Relaxed structures: Fm-3m Pt(100) on I41/amd Mg2NF(001)

9 cells of Pt(100) on 4 of Mg2NF(001), with [01-1] along [100]; the film is strained by −0.4% and −0.4% in the plane and +0.8% along its normal. The learned potential PET-MAD placed the film on the substrate, for up to three pairs of terminations. DFT then relaxed up to 6 Å on each side of the interface, with the rest of the substrate held and the rest of the film rigid, and the same atoms of each slab alone.

The interface (F32Mg64N32Pt54), relaxed in r2SCAN+rVV10:
182
Lattice="8.3123 0 0 0 8.3123 0 0 0 43.2" pbc="T T F"
Mg 2.074 2.078 6.621
Mg 6.23 2.078 6.621
Mg 2.074 6.234 6.621
Mg 6.23 6.234 6.621
F 4.154 2.078 6.683
F 8.31 2.078 6.683
F 4.154 6.234 6.683
F 8.31 6.234 6.683
N 2.074 0 6.952
N 6.23 0 6.952
N 2.074 4.156 6.952
N 6.23 4.156 6.952
Mg 4.153 4.154 7.209
Mg 8.309 4.154 7.209
Mg 4.153 8.31 7.209
Mg 8.309 8.31 7.209
Mg 2.076 -0.001 9.048
Mg 6.232 -0.001 9.048
Mg 2.076 4.155 9.048
Mg 6.232 4.155 9.048
N 4.155 0 9.424
N 8.311 0 9.424
N 4.155 4.156 9.424
N 8.311 4.156 9.424
F 2.077 2.076 9.481
F 6.233 2.076 9.481
F 2.077 6.233 9.481
F 6.233 6.233 9.481
Mg 4.154 2.077 9.813
Mg 8.31 2.077 9.813
Mg 4.154 6.234 9.813
Mg 8.31 6.234 9.813
Mg 0 0 11.555
Mg 4.156 0 11.555
Mg 0 4.156 11.555
Mg 4.156 4.156 11.555
F 2.078 0 11.924
F 6.234 0 11.924
N 0 2.078 11.924
N 4.156 2.078 11.924
F 2.078 4.156 11.924
F 6.234 4.156 11.924
N 0 6.234 11.924
N 4.156 6.234 11.924
Mg 2.078 2.078 12.293
Mg 6.234 2.078 12.293
Mg 2.078 6.234 12.293
Mg 6.234 6.234 12.293
Mg 0 2.078 14.052
Mg 4.156 2.078 14.052
Mg 0 6.234 14.052
Mg 4.156 6.234 14.052
F 0 0 14.421
F 4.156 0 14.421
N 2.078 2.078 14.421
N 6.234 2.078 14.421
F 0 4.156 14.421
F 4.156 4.156 14.421
N 2.078 6.234 14.421
N 6.234 6.234 14.421
Mg 2.078 0 14.79
Mg 6.234 0 14.79
Mg 2.078 4.156 14.79
Mg 6.234 4.156 14.79
Mg 2.078 2.078 16.549
Mg 6.234 2.078 16.549
Mg 2.078 6.234 16.549
Mg 6.234 6.234 16.549
N 2.078 0 16.917
N 6.234 0 16.917
F 0 2.078 16.917
F 4.156 2.078 16.917
N 2.078 4.156 16.917
N 6.234 4.156 16.917
F 0 6.234 16.917
F 4.156 6.234 16.917
Mg 0 0 17.286
Mg 4.156 0 17.286
Mg 0 4.156 17.286
Mg 4.156 4.156 17.286
Mg 2.078 0 19.045
Mg 6.234 0 19.045
Mg 2.078 4.156 19.045
Mg 6.234 4.156 19.045
N 0 0 19.414
N 4.156 0 19.414
F 2.078 2.078 19.414
F 6.234 2.078 19.414
N 0 4.156 19.414
N 4.156 4.156 19.414
F 2.078 6.234 19.414
F 6.234 6.234 19.414
Mg 0 2.078 19.783
Mg 4.156 2.078 19.783
Mg 0 6.234 19.783
Mg 4.156 6.234 19.783
Mg 0 0 21.573
Mg 4.157 0 21.595
Mg 0 4.156 21.61
Mg 4.157 4.156 21.605
F 2.083 0 21.946
F 6.23 0 21.945
N 0 2.066 21.861
N 4.157 2.075 21.9
N 0 6.246 21.861
N 4.157 6.237 21.9
F 2.09 4.156 22.085
F 6.223 4.156 22.085
Mg 2.082 2.042 22.195
Mg 6.231 2.042 22.195
Mg 2.082 6.27 22.195
Mg 6.231 6.27 22.195
F 0.001 4.156 23.789
F 4.156 4.156 23.918
F 0.001 0 23.983
F 4.156 0 23.958
Mg 0 2.049 24.007
Mg 0 6.264 24.007
Mg 4.156 2.063 24.153
Mg 4.156 6.25 24.152
N 2.063 2.078 24.343
N 6.25 2.077 24.344
Mg 2.105 4.156 24.348
N 2.063 6.235 24.343
N 6.25 6.235 24.344
Mg 6.206 4.156 24.35
Mg 2.114 0 24.722
Mg 6.197 0 24.725
Pt 1.464 2.598 26.385
Pt 6.856 2.598 26.385
Pt 1.465 5.715 26.385
Pt 6.856 5.715 26.385
Pt 4.161 0 27.029
Pt 4.16 2.782 26.954
Pt 4.16 5.531 26.954
Pt 1.363 0 27.146
Pt 6.96 0 27.146
Pt 0.003 4.156 28.151
Pt 2.617 4.156 28.739
Pt 5.702 4.156 28.741
Pt 0.005 1.595 28.814
Pt 0.004 6.718 28.814
Pt 2.752 1.46 28.895
Pt 5.569 1.46 28.894
Pt 2.752 6.853 28.894
Pt 5.57 6.853 28.894
Pt 1.363 0 30.765
Pt 4.161 0 30.815
Pt 6.959 0 30.766
Pt 1.369 2.808 30.794
Pt 4.16 2.808 30.779
Pt 6.952 2.808 30.794
Pt 1.369 5.505 30.794
Pt 4.16 5.505 30.778
Pt 6.952 5.505 30.794
Pt 0.004 1.385 32.747
Pt 2.775 1.385 32.747
Pt 5.546 1.385 32.747
Pt 0.004 4.156 32.747
Pt 2.775 4.156 32.747
Pt 5.546 4.156 32.747
Pt 0.004 6.927 32.747
Pt 2.775 6.927 32.747
Pt 5.546 6.927 32.747
Pt 1.39 0 34.721
Pt 4.161 0 34.721
Pt 6.932 0 34.721
Pt 1.39 2.771 34.721
Pt 4.161 2.771 34.721
Pt 6.932 2.771 34.721
Pt 1.39 5.541 34.721
Pt 4.161 5.541 34.721
Pt 6.932 5.541 34.721
Pt 0.006 1.387 36.647
Pt 2.776 1.387 36.647
Pt 5.547 1.387 36.647
Pt 0.006 4.158 36.647
Pt 2.776 4.158 36.647
Pt 5.547 4.158 36.647
Pt 0.006 6.929 36.647
Pt 2.776 6.929 36.647
Pt 5.547 6.929 36.647

The strained slab of Fm-3m Pt(100) alone (Pt54), relaxed in r2SCAN+rVV10:
54
Lattice="8.3123 0 0 0 8.3123 0 0 0 23.04" pbc="T T F"
Pt 1.393 0 6.64
Pt 4.163 0 6.639
Pt 6.934 -0.001 6.64
Pt 1.393 2.77 6.64
Pt 4.163 2.771 6.639
Pt 6.934 2.77 6.64
Pt 1.393 5.541 6.64
Pt 4.163 5.541 6.639
Pt 6.934 5.541 6.64
Pt 0.008 1.385 8.58
Pt 2.778 1.385 8.58
Pt 5.549 1.385 8.58
Pt 0.008 4.156 8.58
Pt 2.778 4.156 8.58
Pt 5.549 4.156 8.58
Pt 0.008 6.926 8.58
Pt 2.778 6.927 8.58
Pt 5.549 6.926 8.58
Pt 1.393 2.769 10.543
Pt 4.163 2.77 10.543
Pt 6.934 2.769 10.543
Pt 1.393 5.54 10.543
Pt 4.163 5.54 10.543
Pt 6.934 5.54 10.543
Pt 1.393 8.311 10.543
Pt 4.163 8.311 10.543
Pt 6.934 8.311 10.543
Pt 0.007 1.383 12.504
Pt 2.778 1.383 12.504
Pt 5.549 1.383 12.504
Pt 0.007 4.154 12.504
Pt 2.778 4.154 12.504
Pt 5.549 4.154 12.504
Pt 0.007 6.925 12.504
Pt 2.778 6.925 12.504
Pt 5.549 6.925 12.504
Pt 1.393 2.768 14.478
Pt 4.164 2.768 14.478
Pt 6.935 2.768 14.478
Pt 1.393 5.539 14.478
Pt 4.164 5.539 14.478
Pt 6.935 5.539 14.478
Pt 1.393 8.31 14.478
Pt 4.164 8.31 14.478
Pt 6.935 8.31 14.478
Pt 0.009 1.385 16.404
Pt 2.779 1.385 16.404
Pt 5.55 1.385 16.404
Pt 0.009 4.156 16.404
Pt 2.779 4.156 16.404
Pt 5.55 4.156 16.404
Pt 0.009 6.927 16.404
Pt 2.779 6.927 16.404
Pt 5.55 6.927 16.404
